Relaxed structures from a DFT study of HCHO adsorbed on Si-terminated CoSi2(111) precovered with 16.1 Si per nm²

They can include metastable forms and reference structures, such as a clean host or a free molecule. Learned potentials proposed many of the starting structures, and made any amorphous part.

A slab (CCo36H2OSi90), relaxed in rev-vdW-DF2 with the first 54 atoms held:
130
Lattice="11.3475 0 0 -5.6737 9.8272 0 0 0 30" pbc="T T F"
Si 0 2.184 6
Si 3.783 2.184 6
Si 7.565 2.184 6
Si -1.891 5.46 6
Si 1.891 5.46 6
Si 5.674 5.46 6
Si -3.782 8.735 6
Si 0 8.735 6
Si 3.783 8.735 6
Co 1.891 1.092 6.772
Co 5.674 1.092 6.772
Co 9.456 1.092 6.772
Co 0 4.368 6.772
Co 3.783 4.368 6.772
Co 7.565 4.368 6.772
Co -1.891 7.643 6.772
Co 1.891 7.643 6.772
Co 5.674 7.643 6.772
Si 0 0 7.544
Si 3.783 0 7.544
Si 7.565 0 7.544
Si -1.891 3.276 7.544
Si 1.891 3.276 7.544
Si 5.674 3.276 7.544
Si -3.783 6.552 7.544
Si 0 6.552 7.544
Si 3.783 6.552 7.544
Si 1.891 1.092 9.088
Si 5.674 1.092 9.088
Si 9.456 1.092 9.088
Si 0 4.368 9.088
Si 3.783 4.368 9.088
Si 7.565 4.368 9.088
Si -1.891 7.643 9.088
Si 1.891 7.643 9.088
Si 5.674 7.643 9.088
Co 0 0 9.861
Co 3.783 0 9.861
Co 7.565 0 9.861
Co -1.891 3.276 9.861
Co 1.891 3.276 9.861
Co 5.674 3.276 9.861
Co -3.783 6.552 9.861
Co 0 6.552 9.861
Co 3.783 6.552 9.861
Si 0 2.184 10.633
Si 3.783 2.184 10.633
Si 7.565 2.184 10.633
Si -1.891 5.46 10.633
Si 1.891 5.46 10.633
Si 5.674 5.46 10.633
Si -3.782 8.735 10.633
Si 0 8.735 10.633
Si 3.783 8.735 10.633
Si -1.865 3.261 12.185
Si 1.91 3.258 12.18
Si 5.708 3.262 12.182
Si -3.74 6.536 12.186
Si 0.005 6.536 12.185
Si 3.809 6.538 12.181
Si -5.646 9.815 12.181
Si -1.865 9.802 12.179
Si 1.915 9.819 12.183
Co 3.807 2.158 12.921
Co 1.892 5.45 12.932
Co 5.716 5.451 12.938
Co -3.754 8.721 12.948
Co 0.018 8.722 12.95
Co 3.806 8.724 12.945
Co 0.023 2.176 12.958
Co 7.588 2.179 12.962
Co -1.874 5.432 12.993
Si 3.799 4.362 13.63
Si 1.907 1.074 13.708
Si 5.696 1.074 13.706
Si 9.475 1.081 13.71
Si -1.873 7.627 13.725
Si 1.906 7.64 13.7
Si 5.697 7.641 13.704
Si 0.012 4.355 13.752
Si 7.584 4.355 13.759
Si 3.797 2.145 15.19
Si -0.002 2.163 15.25
Si 1.874 5.489 15.215
Si 5.717 5.488 15.222
Si -3.756 8.726 15.249
Si 0.005 8.722 15.248
Si 3.801 8.739 15.241
Si 7.602 2.165 15.255
Si -1.88 5.421 15.308
Co 3.787 4.39 15.922
Co 1.894 7.649 16.049
Co 1.917 1.089 16.074
Co 5.679 1.087 16.07
Co 9.473 1.084 16.067
Co -1.878 7.622 16.068
Co 5.701 7.649 16.054
Co 0.035 4.34 16.153
Co 7.549 4.337 16.178
Si 1.944 3.274 16.565
Si 5.631 3.275 16.551
Si 3.796 6.575 16.711
Si -1.878 3.256 16.842
Si -3.775 6.544 16.82
Si 0.021 6.542 16.81
Si -5.656 9.825 16.78
Si -1.876 9.802 16.8
Si 1.906 9.824 16.781
Si 3.813 4.434 18.154
Si 1.959 1.04 18.396
Si 5.687 1.022 18.391
Si 9.49 1.069 18.391
Si -1.861 7.577 18.392
Si 1.922 7.642 18.37
Si 5.708 7.65 18.378
Si 0.111 4.329 18.523
Si 7.53 4.337 18.553
Si 2.155 3.224 19.346
Si 5.48 3.213 19.326
Si -1.847 3.24 19.437
Si 3.819 6.536 19.369
Si 0.055 6.554 19.447
Si -1.85 9.731 19.439
Si -5.635 9.817 19.433
Si 1.934 9.802 19.433
Si -3.769 6.564 19.46
O 4.667 3.17 20.799
C 3.245 3.226 21.015
H 2.96 2.339 21.604
H 3.013 4.136 21.592

A slab (CCo36H2OSi90), relaxed in rev-vdW-DF2 with the first 54 atoms held:
130
Lattice="11.3475 0 0 -5.6737 9.8272 0 0 0 30" pbc="T T F"
Si 0 2.184 6
Si 3.783 2.184 6
Si 7.565 2.184 6
Si -1.891 5.46 6
Si 1.891 5.46 6
Si 5.674 5.46 6
Si -3.782 8.735 6
Si 0 8.735 6
Si 3.783 8.735 6
Co 1.891 1.092 6.772
Co 5.674 1.092 6.772
Co 9.456 1.092 6.772
Co 0 4.368 6.772
Co 3.783 4.368 6.772
Co 7.565 4.368 6.772
Co -1.891 7.643 6.772
Co 1.891 7.643 6.772
Co 5.674 7.643 6.772
Si 0 0 7.544
Si 3.783 0 7.544
Si 7.565 0 7.544
Si -1.891 3.276 7.544
Si 1.891 3.276 7.544
Si 5.674 3.276 7.544
Si -3.783 6.552 7.544
Si 0 6.552 7.544
Si 3.783 6.552 7.544
Si 1.891 1.092 9.088
Si 5.674 1.092 9.088
Si 9.456 1.092 9.088
Si 0 4.368 9.088
Si 3.783 4.368 9.088
Si 7.565 4.368 9.088
Si -1.891 7.643 9.088
Si 1.891 7.643 9.088
Si 5.674 7.643 9.088
Co 0 0 9.861
Co 3.783 0 9.861
Co 7.565 0 9.861
Co -1.891 3.276 9.861
Co 1.891 3.276 9.861
Co 5.674 3.276 9.861
Co -3.783 6.552 9.861
Co 0 6.552 9.861
Co 3.783 6.552 9.861
Si 0 2.184 10.633
Si 3.783 2.184 10.633
Si 7.565 2.184 10.633
Si -1.891 5.46 10.633
Si 1.891 5.46 10.633
Si 5.674 5.46 10.633
Si -3.782 8.735 10.633
Si 0 8.735 10.633
Si 3.783 8.735 10.633
Si -1.854 3.26 12.182
Si 1.919 3.26 12.184
Si 5.707 3.258 12.186
Si -3.748 6.542 12.177
Si 0.032 6.538 12.184
Si 3.807 6.543 12.18
Si -5.639 9.814 12.185
Si -1.862 9.811 12.182
Si 1.926 9.803 12.181
Co 3.812 2.173 12.949
Co 7.596 2.158 12.941
Co 1.917 5.45 12.948
Co 5.691 5.455 12.936
Co 0.029 8.723 12.946
Co 3.809 8.723 12.948
Co 0.029 2.172 12.963
Co -1.858 5.451 12.954
Co -3.753 8.723 12.96
Si 7.583 4.359 13.648
Si 1.911 1.081 13.723
Si 5.693 1.076 13.71
Si 9.486 1.077 13.715
Si 0.026 4.359 13.717
Si 3.795 4.36 13.706
Si -1.866 7.637 13.719
Si 1.913 7.634 13.719
Si 5.694 7.643 13.712
Si 7.607 2.128 15.234
Si 3.792 2.16 15.244
Si 1.916 5.455 15.248
Si 5.672 5.484 15.228
Si 0.032 8.721 15.246
Si 3.805 8.721 15.249
Si 0.02 2.177 15.273
Si -1.85 5.46 15.26
Si -3.755 8.72 15.268
Co 7.555 4.338 15.902
Co 1.914 1.08 16.076
Co 5.688 1.067 16.066
Co 9.491 1.059 16.073
Co 0.049 4.363 16.066
Co 3.791 4.355 16.058
Co 1.914 7.634 16.067
Co -1.85 7.657 16.066
Co 5.687 7.652 16.068
Si 5.709 3.277 16.564
Si 9.408 3.309 16.68
Si 7.59 6.466 16.677
Si 1.915 3.26 16.798
Si 0.019 6.542 16.799
Si 3.805 6.543 16.787
Si -5.644 9.822 16.797
Si -1.875 9.824 16.803
Si 1.914 9.82 16.797
Si 9.495 1.007 18.413
Si 1.919 1.078 18.4
Si 5.708 1.065 18.38
Si 0.117 4.403 18.406
Si 3.811 4.359 18.374
Si 1.925 7.632 18.394
Si -1.778 7.683 18.402
Si 5.651 7.673 18.406
Si -1.864 3.29 19.044
Si -3.728 6.527 19.051
Si 5.636 3.217 19.384
Si 1.952 3.263 19.45
Si 3.798 6.535 19.435
Si 1.911 9.798 19.447
Si 3.826 0.014 19.461
Si 0.066 6.56 19.481
Si -5.638 9.815 19.471
Si 7.607 4.362 19.906
O 5.561 3.172 21.084
C 6.747 3.859 21.583
H 7.343 3.164 22.194
H 6.441 4.719 22.198
